Relaxed point defects in TeWCa2O8 (P2)

Each is one defect in a periodic cell, named by the atoms that it adds and removes. Nearby atoms may have rearranged, and its site needn't be the most stable one. Unless it was free, the lattice is the bulk crystal's, which may come from another functional.

One O vacancy (Ca16O63Te8W8), relaxed in r2SCAN:
95
Lattice="0 -11.59 0 10.3678 5.795 -0.0963 -11.0131 -11.59 10.469" pbc="T T T"
Ca 7.738 -1.86 -0.053
Ca 2.747 -7.434 -0.004
Te 5.207 -4.847 -0.01
Te 10.286 -4.79 -0.038
Te 5.165 0.935 0.008
Ca 7.868 3.987 0.037
Te 0.035 -4.906 0.061
Ca 2.604 -1.897 0.053
O 6.37 -3.637 0.748
O 6.363 2.157 0.7
O 1.244 -3.722 0.796
O 6.138 -6.349 1.046
O 0.96 -6.444 1.071
O 6.155 -0.552 1.06
O 1.085 -0.689 1.304
O 4.002 -5.348 1.44
O -1.209 -11.256 1.545
O 4.038 0.464 1.504
O -1.107 -5.364 1.566
O -1.384 -8.033 1.984
O 3.781 -7.976 1.993
O 3.834 -2.2 2.01
O -1.33 -2.263 2.06
Ca 2.468 -10.013 2.647
W -0.171 -6.903 2.618
W 5.02 -6.841 2.585
Ca -2.724 -4.142 2.632
W 5.066 -1.068 2.598
W -0.083 -12.727 2.669
Ca -2.708 -9.976 2.665
Ca 2.458 -4.151 2.675
O 1.081 -8.081 3.119
O 6.255 -7.958 3.183
O 6.303 -2.16 3.23
O 1.041 -2.299 3.412
O 5.99 -5.291 3.645
O 6.002 0.511 3.644
O 0.843 -11.141 3.739
O 0.853 -5.406 3.722
O -1.268 -6.425 4.144
O 3.899 -6.346 4.117
O 3.919 -0.57 4.124
O -1.252 -12.186 4.237
O 3.669 -9.467 4.442
O -1.487 -9.479 4.539
O -1.497 -3.718 4.51
O 3.715 -3.642 4.506
Ca 2.257 -7.709 5.14
Ca -2.885 -13.496 5.241
Te -0.309 -10.719 5.244
Te -0.294 -4.925 5.22
Ca 2.313 -1.896 5.247
Te -5.49 -16.467 5.253
Te -5.465 -10.672 5.289
Ca -2.837 -7.711 5.315
O 0.913 -9.503 5.919
O 0.912 -3.724 5.943
O -4.304 -15.24 5.951
O -4.252 -9.475 6.003
O 0.643 -6.445 6.235
O -4.539 -12.167 6.315
O -4.496 -6.356 6.323
O 0.679 -12.203 6.35
O -1.443 -5.335 6.7
O -6.602 -16.876 6.768
O -6.61 -11.067 6.801
O -1.404 -11.091 6.793
O -1.673 -13.779 7.209
O -6.914 -13.735 7.234
O -6.842 -7.948 7.31
O -1.714 -7.919 7.33
Ca -3.052 -15.736 7.793
W -0.386 -6.825 7.849
W -5.587 -18.407 7.862
Ca -8.235 -15.73 7.895
W -0.451 -12.671 7.853
W -5.692 -12.616 7.86
Ca -8.235 -9.91 7.918
Ca -3.028 -9.909 7.904
O -4.447 -13.734 8.445
O 0.788 -8.015 8.449
O -4.393 -7.937 8.529
O 0.734 -13.804 8.564
O 0.508 -5.328 8.78
O -4.649 -16.865 8.959
O -4.716 -11.06 8.959
O 0.553 -11.14 8.952
O -6.759 -17.868 9.348
O -1.604 -12.142 9.348
O -6.807 -12.133 9.405
O -1.558 -6.299 9.398
O -1.99 -15.215 9.707
O -6.988 -15.208 9.75
O -1.804 -9.461 9.773
O -7.128 -9.443 9.866
